Relaxed structures: amorphous SiO2/HfO2 with an oxide layer of 50% Bi and 50% Ce

Each slab has the added oxide between SiO2 below and HfO2 above. Learned potentials melted, quenched and relaxed it. DFT then relaxed only its middle, for up to 12 steps.

A slab (Bi4Ce4Hf24O110Si24), relaxed in r2SCAN:
166
Lattice="10.5 0 0 0 10.5 0 0 0 29" pbc="T T F"
O 7.251 0.693 5.001
O 0.292 7.362 5.032
O 4.544 0.043 5.084
O 9.718 9.804 5.117
O 3.735 7.748 5.226
O 1.915 9.595 5.156
O 0.119 4.393 5.449
O 5.562 2.706 5.474
Si 5.759 1.071 5.638
Si 0.486 8.895 5.601
Si 3.477 9.357 5.606
Si 8.717 0.44 5.732
O 9.642 1.796 5.731
O 4.323 5.068 5.731
Si 0.344 5.976 5.928
Si 3.5 6.407 6.188
Si 5.507 4.121 6.346
Si 10.071 3.192 6.443
O 1.92 6.02 6.405
O 6.832 5.11 6.478
O 9.479 6.137 6.857
O 5.866 0.78 7.234
O 8.721 3.647 7.208
O 0.529 8.757 7.235
O 3.595 9.379 7.235
O 8.28 10.356 7.204
Si 8.234 5.179 7.345
O 4.152 6.838 7.615
O 6.113 8.684 7.62
O 0.654 3.058 7.66
O 5.189 3.599 7.854
Si 6.819 10.139 7.887
Si 4.563 8.34 8.039
O 0.574 0.648 8.231
Si 0.458 9.596 8.607
O 7.787 5.871 8.708
Si 1.206 2.074 8.793
O 2.843 2.198 8.845
Si 4.315 3.015 9.162
O 7.016 10.45 9.44
O 1.756 9.074 9.471
O 4.639 8.581 9.628
O 9.711 9.158 9.581
O 5.438 2.024 9.796
O 0.39 2.418 10.201
Si 8.118 5.628 10.244
Si 6.775 1.288 10.306
O 8.17 2.168 10.318
O 3.885 4.069 10.296
O 9.364 4.585 10.308
Si 9.473 3.032 10.816
O 6.777 4.947 10.836
O 3.11 7.015 10.883
O 8.559 7.061 10.91
Si 2.015 8.276 10.85
Si 9.562 8.364 11.003
Si 4.385 8.16 11.17
O 0.578 7.839 11.417
O 3.13 9.207 11.665
O 6.445 0.717 11.771
Bi 2.925 4.79 12.088
O 5.619 7.986 12.117
O 9.002 9.271 12.21
Si 6.217 4.67 12.34
O 9.489 3.138 12.433
O 4.808 5.366 12.657
O 6.174 3.106 12.762
Si 6.394 1.535 13.164
O 7.342 5.407 13.227
Ce 7.506 7.728 13.553
Ce 9.758 0.451 13.748
O 9.486 6.617 13.724
Bi 2.853 0.096 13.811
O 1.018 1.641 13.782
O 7.81 1.266 13.879
O 3.193 3.575 13.931
Hf 9.17 4.564 13.933
O 5.202 0.951 14.059
O 2.446 7.096 14.063
O 0.923 9.475 14.12
O 0.472 4.506 14.748
O 4.181 9.068 14.942
Bi 0.553 7.559 15.078
Hf 1.624 2.992 15.222
O 8.923 9.4 15.182
Si 3.45 7.63 15.264
O 8.175 3.798 15.379
O 7.166 7.208 15.381
Bi 4.682 4.152 15.546
O 3.091 1 15.764
O 4.419 6.464 15.829
Hf 5.075 0.375 16.1
O 5.852 2.205 16.421
O 8.661 1.203 16.502
O 2.381 7.897 16.492
O 6.698 9.778 16.524
Si 8.259 10.104 16.498
O 3.048 3.438 16.627
O 0.775 1.968 16.685
Hf 7.615 2.948 17.116
Ce 6.627 6.714 17.528
O 7.921 4.912 17.779
O 9.02 9.761 17.892
O 4.366 0.289 17.989
Hf 2.671 1.561 17.954
O 4.998 5.105 17.972
O 1.549 5.311 18.146
O 1.396 10.414 18.124
Hf 10.174 1.138 18.22
Ce 3.178 6.579 18.218
O 5.099 7.994 18.363
O 9.009 2.703 18.649
O 7.795 7.484 18.98
O 6.604 3.006 19.066
O 1.091 2.304 19.152
O 3.477 2.883 19.261
Hf 4.749 9.55 19.639
Hf 5.035 4.021 19.711
Hf 1.516 4.144 19.741
Hf 8.315 4.332 19.707
O 2.983 8.166 19.673
O 10.353 8.093 19.84
Hf 8.604 9.044 19.814
Hf 1.37 9.328 19.826
O 6.653 10.103 20.121
O 10.075 0.18 20.156
O 10.166 4.966 20.211
O 3.222 5.298 20.219
O 3.114 0.158 20.267
O 6.632 5.33 20.281
O 1.408 4.107 21.878
O 4.907 4.105 21.876
O 8.404 4.108 21.879
O 1.409 9.358 21.875
O 4.906 9.354 21.877
O 8.405 9.357 21.874
O 1.408 1.384 22.071
O 4.906 1.381 22.072
O 8.406 1.383 22.07
O 1.406 6.633 22.069
O 4.906 6.63 22.071
O 8.406 6.632 22.07
Hf 3.156 0.267 22.362
Hf 6.656 0.267 22.361
Hf 10.156 0.27 22.358
Hf 3.155 5.516 22.36
Hf 6.655 5.516 22.362
Hf 10.155 5.518 22.362
Hf 1.408 2.853 23.462
Hf 4.907 2.852 23.46
Hf 8.406 2.852 23.462
Hf 1.407 8.103 23.458
Hf 4.907 8.1 23.46
Hf 8.406 8.103 23.458
O 3.157 4.144 23.833
O 6.654 4.143 23.834
O 10.156 4.146 23.835
O 3.156 9.393 23.834
O 6.657 9.394 23.833
O 10.155 9.396 23.828
O 3.156 1.703 23.889
O 6.657 1.703 23.887
O 10.156 1.704 23.886
O 3.155 6.952 23.884
O 6.656 6.953 23.887
O 10.156 6.955 23.886

A slab (Bi4Ce4Hf24O110Si24), relaxed in r2SCAN:
166
Lattice="10.5 0 0 0 10.5 0 0 0 30" pbc="T T F"
O 6.674 5.241 5.411
O 9.338 4.465 5.551
O 8.583 6.984 5.64
O 5.724 2.921 5.655
O 5.652 0.36 5.784
O 0.932 2.723 5.927
O 3.814 4.537 5.866
O 0.122 8.522 5.882
O 7.84 9.416 5.878
Si 8.158 5.497 6.04
O 5.369 8.294 6.031
O 1.144 0.239 6.125
Si 5.435 4.437 6.109
O 3.397 1.702 6.218
O 3.029 6.829 6.247
Si 9.041 8.372 6.296
Si 5.002 1.686 6.401
Si 6.322 9.556 6.444
Si 0.051 3.935 6.505
Si 1.845 1.586 6.628
O 1.177 5.092 6.727
Si 1.333 9.261 6.729
Si 2.759 5.348 6.828
O 2.973 9.179 6.772
Si 4.019 7.942 6.863
O 5.596 4.886 7.672
O 8.157 5.403 7.668
O 5.412 1.902 7.946
O 9.838 3.473 7.9
O 8.956 8.503 7.918
O 6.14 9.698 8.062
O 1.737 1.59 8.247
O 4.577 7.365 8.299
O 0.969 8.95 8.286
O 3.217 5.222 8.411
Si 8.679 4.283 8.718
Si 4.744 5.787 8.725
Si 9.995 9.21 8.931
O 9.903 0.354 8.98
O 7.448 3.324 9.176
Si 6.042 2.465 9.321
Si 0.799 1.138 9.489
O 4.105 9.801 9.58
Si 5.725 9.985 9.585
O 6.323 1.012 10.011
O 9.335 5.025 9.974
O 5.581 5.724 10.085
O 4.889 3.096 10.305
O 1.744 0.176 10.403
O 0.403 2.365 10.427
O 9.836 8.747 10.47
O 6.562 9.222 10.723
Si 2.923 9.612 10.693
O 2.142 8.227 11.033
O 2.481 3.545 11.582
Si 9.189 4.972 11.589
Si 6.157 5.458 11.585
Bi 7.854 0.112 11.703
Si 4.078 3.379 11.723
O 7.564 4.628 11.785
Si 0.954 2.831 11.928
O 3.793 9.962 12.02
O 10.254 3.955 12.24
O 9.6 6.406 12.225
O 6.461 6.873 12.216
O 4.879 4.719 12.312
Ce 0.359 8.082 12.289
O 4.384 2.33 12.91
O 8.157 8.915 12.924
O 1.024 1.744 13.038
O 6.527 0.839 13.172
Si 6.902 7.959 13.301
Si 4.017 9.305 13.461
O 5.482 8.655 13.685
Si 5.232 1.388 13.914
O 2.769 8.41 13.902
O 4.138 0.16 14.392
O 2.269 5.548 14.411
O 0.167 7.864 14.581
O 7.408 7.226 14.657
Bi 4.021 4.696 15.157
O 5.381 1.948 15.417
O 4.497 6.678 15.652
Hf 9.135 7.165 15.742
Ce 2.133 7.277 15.673
Hf 4.293 0.516 16.529
O 0.077 5.902 16.461
O 5.937 9.729 16.612
Bi 0.865 3.941 16.709
Ce 6.079 7.761 16.72
O 8.615 8.677 16.832
O 2.749 5.142 16.896
O 7.689 6.098 16.858
O 3.24 9.177 16.907
O 2.958 1.939 16.987
O 9.802 3.771 18.539
O 4.665 0.649 18.578
O 1.94 7.255 18.621
O 9.957 0.122 18.727
O 1.762 3.77 18.694
O 7.02 3.787 18.701
O 4.492 7.108 18.65
Ce 8.304 5.522 18.85
O 9.778 7.26 18.819
Hf 8.712 9.024 18.843
Bi 8.288 1.905 18.923
O 4.304 3.806 18.873
O 2.171 0.194 18.998
Hf 3.045 2.082 19.015
Hf 3.067 5.477 19.004
O 7.076 7.666 19.044
Hf 3.076 8.894 18.956
O 7.258 10.278 19.454
Hf 0.618 0.206 20.345
Hf 5.627 0.421 20.343
Hf 0.412 3.75 20.323
Hf 5.726 3.783 20.294
Hf 5.634 7.135 20.342
Hf 0.538 7.214 20.352
O 1.579 2.065 20.522
O 1.651 5.475 20.488
O 6.815 2.062 20.553
O 6.808 5.516 20.567
O 1.699 8.889 20.57
O 4.561 9.028 20.589
O 9.557 2.051 20.714
O 4.29 2.01 20.783
O 9.626 5.458 20.793
O 4.283 5.575 20.758
O 9.607 8.977 20.786
O 0.225 0.261 22.445
O 5.474 0.253 22.441
O 0.219 3.77 22.442
O 5.468 3.756 22.436
O 5.475 7.251 22.444
O 0.227 7.275 22.453
O 2.944 0.259 22.637
O 8.194 0.26 22.641
O 2.939 3.759 22.629
O 8.191 3.765 22.636
O 2.945 7.262 22.64
O 8.197 7.264 22.648
Hf 4.055 2.01 22.918
Hf 9.304 2.014 22.922
Hf 4.059 5.508 22.919
Hf 9.309 5.514 22.932
Hf 4.06 9.01 22.924
Hf 9.313 9.014 22.936
Hf 1.471 0.263 24.03
Hf 6.72 0.257 24.029
Hf 1.471 3.763 24.025
Hf 6.717 3.758 24.024
Hf 1.477 7.264 24.035
Hf 6.722 7.257 24.032
O 0.17 2.022 24.396
O 2.614 2.013 24.448
O 5.42 2.009 24.395
O 7.862 2.01 24.447
O 0.178 5.518 24.405
O 2.621 5.508 24.447
O 5.424 5.502 24.398
O 0.176 9.022 24.416
O 5.425 9.006 24.402
O 7.867 5.507 24.456
O 2.62 9.014 24.453
O 7.866 9.011 24.459

A slab (Bi4Ce4Hf24O110Si24), relaxed in r2SCAN:
166
Lattice="10.5 0 0 0 10.5 0 0 0 30" pbc="T T F"
O 9.456 5.36 5.497
O 6.75 5.894 5.518
O 4.896 7.964 5.492
O 4.37 0.25 5.793
O 0.571 7.324 5.793
O 1.628 4.806 5.879
O 2.514 9.02 5.894
O 4.18 5.397 5.95
Si 5.356 6.507 6.111
O 3.513 2.834 6.238
Si 0.357 5.767 6.232
Si 4.083 9.208 6.217
O 0.042 10.028 6.247
O 6.089 2.103 6.259
Si 8.049 5.33 6.323
Si 1.043 8.726 6.453
Si 4.574 1.642 6.611
Si 3.06 4.377 6.551
O 7.927 3.803 6.832
O 8.487 1.21 7.028
Si 7.349 2.369 7.24
Si 9.803 0.37 7.451
O 8.207 6.273 7.644
O 5.62 6.753 7.694
O 4.476 9.098 7.798
O 0.142 5.611 7.853
O 1.114 8.47 8.045
O 4.504 1.344 8.215
O 0.369 1.413 8.155
O 2.906 4.525 8.175
Si 4.758 7.742 8.631
O 9.441 9.755 8.579
O 6.78 2.412 8.776
Si 9.351 6.058 8.758
O 3.315 7.041 8.798
Si 0.017 8.71 9.203
Si 3.065 5.569 9.415
Si 5.553 1.478 9.451
O 9.719 7.387 9.628
Si 0.307 1.994 9.654
O 8.72 5.093 9.866
O 0.332 3.537 10.036
O 6.343 0.206 10.13
O 5.486 7.773 10.066
O 9.357 1.602 10.264
O 4.362 5.384 10.4
O 1.787 5.606 10.391
O 1.505 1.265 10.459
O 0.901 9.188 10.467
O 4.593 1.927 10.718
Ce 8.953 3.489 11.219
Si 5.211 6.577 11.162
Si 1.381 10.451 11.366
O 6.569 5.806 11.67
Si 6.737 10.427 11.7
Si 1.438 5.548 11.958
O 2.903 10.458 11.98
Si 4.044 1.153 12.074
O 7.94 0.919 12.165
O 7.084 8.944 12.198
O 10.406 5.026 12.36
O 1.188 7.101 12.453
Bi 9.512 7.122 12.498
O 4.549 7.265 12.466
O 0.179 10.472 12.461
O 5.374 0.318 12.603
O 2.533 4.709 12.794
Si 9.352 0.761 13.027
O 3.5 2.25 13.134
O 9.819 2.304 13.189
O 5.17 4.187 13.206
Si 6.514 5.087 13.158
O 7.89 4.259 13.302
Si 3.647 3.821 13.617
Ce 5.741 8.405 13.949
O 6.459 6.279 14.245
O 8.944 10.44 14.318
O 9.743 7.281 14.546
Ce 9.84 3.689 15.013
Bi 1.6 7.073 14.978
O 3.393 4.095 15.17
O 7.337 8.455 15.392
O 4.353 8.611 15.668
O 0.98 2.57 15.815
O 0.801 5.202 15.836
O 0.836 8.879 15.754
Hf 9.334 9.177 15.82
Bi 7.534 6.42 16.401
Bi 1.603 0.555 16.455
O 8.886 3.145 16.683
O 9.913 0.349 16.834
Hf 2.296 4.026 16.872
O 2.852 6.848 16.857
O 5.582 6.624 17.019
Si 4.324 7.619 16.95
O 3.132 2.227 17.286
O 8.857 7.93 17.394
Ce 9.485 1.895 18.499
O 3.328 4.976 18.472
O 4.095 8.188 18.475
O 7.685 0.304 18.611
O 1.094 3.147 18.567
O 8.114 5.758 18.618
O 1.243 0.522 18.657
O 0.736 5.759 18.736
O 0.847 8.291 18.72
O 4.339 0.347 18.808
Hf 6.047 1.47 19.005
Hf 2.399 7.015 18.986
Hf 9.68 7.034 19.025
O 7.36 2.982 19.075
Hf 2.777 1.877 19.279
O 4.684 2.822 19.56
O 9.591 3.325 20.228
Hf 7.868 4.586 20.194
Hf 0.858 9.713 20.235
Hf 0.808 4.373 20.26
Hf 4.175 4.571 20.289
O 9.428 8.514 20.345
O 6.179 8.609 20.271
Hf 4.359 9.444 20.256
Hf 7.811 9.701 20.336
O 2.594 8.468 20.488
O 9.654 0.529 20.611
O 2.498 3.295 20.708
O 6.021 5.367 20.671
O 2.552 5.874 20.741
O 2.577 0.48 20.795
O 6.166 0.666 20.778
O 9.583 5.806 20.765
O 0.82 4.621 22.402
O 4.327 4.622 22.404
O 7.821 4.619 22.405
O 0.82 9.871 22.402
O 4.33 9.871 22.403
O 7.821 9.87 22.406
O 0.82 1.895 22.595
O 4.322 1.896 22.596
O 7.819 1.894 22.602
O 0.822 7.146 22.594
O 4.324 7.146 22.598
O 7.822 7.145 22.6
Hf 2.572 0.782 22.886
Hf 6.071 0.779 22.891
Hf 9.569 0.78 22.888
Hf 2.573 6.032 22.886
Hf 6.073 6.029 22.89
Hf 9.571 6.031 22.887
Hf 0.821 3.366 23.984
Hf 4.322 3.366 23.986
Hf 7.821 3.365 23.989
Hf 0.824 8.616 23.984
Hf 4.325 8.616 23.986
Hf 7.824 8.615 23.989
O 2.57 2.218 24.41
O 6.069 2.215 24.416
O 9.572 2.217 24.413
O 2.571 4.658 24.355
O 6.071 4.656 24.363
O 9.57 4.658 24.36
O 2.573 7.468 24.411
O 6.073 7.465 24.415
O 9.575 7.467 24.412
O 2.573 9.908 24.354
O 6.072 9.906 24.364
O 9.572 9.908 24.361

A slab (Bi4Ce4Hf24O110Si24), relaxed in r2SCAN:
166
Lattice="10.5 0 0 0 10.5 0 0 0 30" pbc="T T F"
O 3.771 7.743 5.416
O 9.585 5.311 5.52
O 9.465 2.635 5.643
O 9.933 0.17 5.694
O 1.26 6.575 5.693
O 5.697 9.625 5.697
O 1.648 9.165 5.794
O 7.476 1.032 6.057
Si 2.315 7.725 6.113
O 9.752 8.157 6.073
O 6.062 6.858 6.188
Si 5.131 8.196 6.203
Si 10.224 6.617 6.258
Si 9.016 1.282 6.411
O 4.958 1.707 6.394
Si 9.757 3.975 6.448
Si 0.182 9.459 6.41
Si 6.038 0.501 6.52
O 5.662 4.224 6.762
O 0.708 3.971 7.165
Si 4.71 3.021 7.332
O 3.136 3.356 7.36
Si 5.891 5.716 7.362
O 8.655 4.036 7.637
O 2.402 7.455 7.723
O 9.818 6.382 7.829
O 4.741 8.423 7.774
O 9.345 1.273 8.031
O 0.458 9.829 7.986
O 6.136 0.165 8.079
Si 1.774 3.389 8.23
O 4.539 5.926 8.253
O 7.151 5.95 8.351
Si 8.667 5.42 8.47
Si 3.788 7.325 8.53
O 1.317 1.88 8.661
Si 0.189 0.711 8.82
O 5.104 2.772 8.876
O 1.945 4.408 9.486
Si 6.268 10.281 9.643
O 7.785 9.976 10.046
O 7.616 2.803 10.114
O 8.946 5.295 10.052
O 3.553 7.387 10.129
Si 6.02 2.634 10.171
O 5.263 9.182 10.23
O 10.401 0.558 10.386
O 5.875 1.061 10.611
Si 1.846 4.316 11.096
Si 4.164 8.482 11.142
Ce 8.493 1.141 11.227
O 1.809 2.693 11.364
O 5.406 3.536 11.357
Si 9.502 5.667 11.5
O 0.453 4.978 11.639
O 2.909 9.406 11.597
O 9.377 7.211 11.875
O 2.946 4.984 12.048
O 4.876 8.008 12.553
Si 1.103 2.07 12.654
O 9.996 2.32 12.694
O 8.707 4.911 12.785
Si 5.756 3.392 12.924
Si 2.106 9.563 12.99
O 1.638 0.614 13.084
O 8.529 10.363 13.066
O 6.967 2.345 13.202
O 0.896 8.601 13.312
O 6.116 4.891 13.492
O 4.377 3.048 13.727
Ce 9.279 8.426 13.656
O 1.468 3.043 13.93
Si 7.578 5.414 13.935
Si 4.856 8.835 13.957
O 5.666 10.216 14.054
Bi 2.867 4.691 14.158
O 7.544 6.994 14.213
O 3.258 9.308 14.163
Hf 9.83 3.619 14.403
Ce 7.53 0.846 14.897
Bi 3.823 1.312 15.104
O 8.177 4.576 15.17
O 0.647 5.032 15.195
O 5.06 7.973 15.333
O 9.294 2.07 15.422
O 8.29 9.418 15.432
O 5.707 1.815 16.045
O 3.059 3.132 16.078
O 9.496 7.267 16.149
O 1.881 7.837 16.16
Ce 7.398 7.695 16.628
Hf 0.65 6.417 16.697
Hf 3.59 8.535 16.666
Bi 5.268 3.681 17.043
O 3.355 10.476 16.99
O 2.745 5.46 17.366
O 6.26 5.951 17.463
O 6.542 9.609 17.459
Hf 1.914 3.628 17.744
O 0.08 4.646 17.832
O 1.385 1.763 18.28
O 3.969 7.795 18.4
O 3.775 2.914 18.505
O 7.802 1.154 18.738
Si 6.533 0.055 18.783
Bi 10.104 0.464 18.84
O 0.918 6.961 18.832
O 8.153 7.14 18.771
Hf 3.071 0.776 18.936
O 5.116 0.797 19.016
O 6.477 3.491 19.002
Hf 6.843 5.572 19.334
Hf 3.27 6.144 19.252
O 1.81 9.842 19.51
O 1.867 4.493 19.715
Hf 0.047 5.299 19.74
O 8.635 4.534 19.944
O 4.781 5.033 19.925
O 6.88 9.634 20.065
O 9.791 9.352 20.225
Hf 8.025 2.615 20.264
Hf 4.728 2.935 20.404
O 9.79 1.724 20.53
Hf 8.094 8.212 20.505
Hf 1.06 8.287 20.49
O 3.193 1.687 20.77
O 6.656 6.782 20.901
O 9.951 6.884 20.948
O 2.623 7.039 20.9
O 6.346 1.921 21.018
O 1.132 2.967 22.568
O 4.638 2.966 22.562
O 8.136 2.968 22.565
O 1.137 8.218 22.578
O 4.639 8.219 22.578
O 8.141 8.221 22.58
O 1.137 0.44 22.766
O 4.637 0.439 22.765
O 8.137 0.44 22.773
O 1.139 5.692 22.766
O 4.638 5.692 22.762
O 8.138 5.695 22.767
Hf 2.887 1.556 23.049
Hf 6.387 1.555 23.05
Hf 9.886 1.558 23.054
Hf 2.889 6.809 23.059
Hf 6.388 6.81 23.058
Hf 9.889 6.811 23.06
Hf 4.637 4.219 24.147
Hf 1.137 4.221 24.152
Hf 8.136 4.219 24.151
Hf 1.137 9.474 24.161
Hf 4.636 9.474 24.162
Hf 8.137 9.472 24.165
O 2.888 2.928 24.518
O 6.386 2.925 24.519
O 9.883 2.927 24.526
O 2.887 8.18 24.532
O 6.389 8.178 24.534
O 9.89 8.18 24.536
O 2.887 0.123 24.583
O 6.384 0.121 24.586
O 9.888 0.123 24.587
O 2.889 5.368 24.58
O 6.385 5.367 24.58
O 9.887 5.368 24.58

A slab (Bi4Ce4Hf24O110Si24), relaxed in r2SCAN:
166
Lattice="10.5 0 0 0 10.5 0 0 0 30" pbc="T T F"
O 0.125 0.099 5.491
O 0.422 7.996 5.549
O 2.744 9.601 5.698
O 8.546 9.056 5.795
O 8.246 1.367 5.916
Si 1.164 9.407 5.957
O 7.656 3.997 6.1
O 8.871 6.288 6.059
Si 9.131 0.048 6.198
Si 9.46 7.758 6.279
O 4.395 0.877 6.648
O 6.388 6.367 6.635
O 4.925 8.612 6.713
Si 7.702 5.45 6.834
Si 7.792 2.586 6.905
Si 3.871 9.848 6.883
O 3.899 6.18 7.356
Si 5.206 7.167 7.396
O 3.931 3.467 7.459
O 6.352 2.299 7.559
O 1.158 9.436 7.569
Si 4.771 2.083 7.691
O 9.299 10.493 7.828
O 9.624 7.905 7.914
O 8.867 2.793 8.117
Si 3.706 4.853 8.291
O 7.91 5.144 8.44
Si 10.282 9.322 8.375
O 3.472 9.816 8.471
O 2.251 5.004 8.99
O 5.641 7.363 8.961
O 4.45 1.598 9.204
Si 8.786 3.986 9.227
O 10.281 4.521 9.387
O 4.856 4.92 9.444
Si 3.949 0.146 9.781
O 10.439 9.432 9.949
Si 1.113 5.012 10.119
Si 5.456 6.259 10.155
O 5.208 10.054 10.579
O 2.659 0.356 10.734
O 8.168 3.686 10.68
O 0.931 6.488 10.775
O 6.798 5.9 10.979
Bi 6.676 0.924 11.228
O 4.398 6.762 11.281
O 1.335 4.001 11.367
Si 9.903 9.7 11.46
O 8.386 10.13 11.583
Si 7.883 4.945 11.706
O 5.349 2.809 11.946
O 9.177 5.88 11.938
O 0.414 0.317 12.103
Si 0.021 6.768 12.098
Si 2.008 0.564 12.187
O 10.167 8.313 12.277
O 2.288 2.058 12.758
Si 1.562 3.479 12.87
Si 4.631 7.079 12.857
O 5.411 8.476 12.962
O 7.513 4.324 13.141
O 6.162 0.545 13.266
O 2.7 10.107 13.278
O 0.756 6.263 13.45
O 2.686 4.457 13.602
O 5.493 5.918 13.579
O 3.209 7.074 13.634
Ce 5.354 3.562 13.69
O 0.226 3.389 13.78
Si 5.82 9.647 13.995
Si 2.171 5.967 14.169
Bi 7.452 6.065 14.74
Si 2.929 10.097 14.882
O 7.001 9.115 14.961
O 4.544 9.79 15.049
Si 9.994 3.483 15.261
O 8.805 2.426 15.476
O 2.094 8.877 15.532
O 4.735 2.693 15.617
O 9.563 5.029 15.607
O 2.519 0.922 15.718
O 2.059 5.716 15.746
Bi 8.453 0.208 15.768
O 6.418 4.52 15.789
O 6.112 7.054 16.315
O 6.5 0.839 16.411
O 0.644 3.141 16.412
Ce 2.937 2.811 16.698
O 0.004 0.002 17.017
Hf 6.248 2.656 17.22
Bi 0.514 5.747 17.236
O 10.345 7.826 17.237
Ce 5.707 9.058 17.198
Hf 1.605 9.149 17.398
O 4.647 4.286 17.836
Hf 6.091 5.699 17.78
O 3.686 9.541 17.776
O 7.878 9.562 17.811
O 7.481 4.225 17.978
O 4.253 1.799 18.114
O 8.138 1.714 18.155
Ce 10.358 1.785 18.244
O 2.214 7.277 18.179
O 7.932 6.857 18.677
O 1.786 0.268 18.845
O 2.211 3.522 18.825
Hf 9.201 8.41 18.816
O 5.451 7.367 18.904
O 9.873 3.698 19.268
O 5.744 10.189 19.366
Hf 3.862 0.266 19.473
O 6.144 2.542 19.477
O 9.593 10.456 19.572
Hf 7.577 0.462 19.668
Hf 4.362 3.631 19.791
Hf 7.848 3.773 19.894
O 0.503 8.478 19.912
O 5.954 5.074 19.975
O 0.638 5.813 20.075
Hf 2.099 7.109 20.1
Hf 6.821 6.985 20.393
O 0.722 1.875 20.521
Hf 1.075 3.9 20.457
O 7.936 8.791 20.58
O 3.521 1.94 20.689
O 3.131 5.258 20.66
O 2.911 9.138 20.668
Hf 0.878 10.388 20.651
O 8.308 1.97 20.788
O 8.263 5.535 20.807
O 4.718 0.181 22.317
O 9.97 0.182 22.328
O 4.718 3.688 22.322
O 9.969 3.684 22.329
O 4.717 7.18 22.319
O 9.97 7.179 22.328
O 2.191 0.181 22.514
O 7.442 0.182 22.518
O 2.188 3.684 22.509
O 7.444 3.683 22.519
O 2.188 7.178 22.515
O 7.442 7.182 22.521
Hf 3.307 1.933 22.796
Hf 8.56 1.932 22.809
Hf 3.308 5.432 22.801
Hf 8.56 5.434 22.812
Hf 3.306 8.93 22.798
Hf 8.558 8.932 22.811
Hf 0.725 0.18 23.909
Hf 5.968 0.181 23.903
Hf 0.726 3.681 23.91
Hf 5.972 3.682 23.906
Hf 0.723 7.179 23.913
Hf 5.968 7.181 23.907
O 1.873 1.934 24.326
O 4.675 1.933 24.27
O 7.117 1.932 24.33
O 9.93 1.932 24.283
O 1.872 5.427 24.333
O 4.674 5.441 24.28
O 7.116 5.43 24.334
O 9.927 5.438 24.289
O 1.873 8.929 24.331
O 4.675 8.933 24.271
O 7.117 8.932 24.334
O 9.931 8.933 24.282
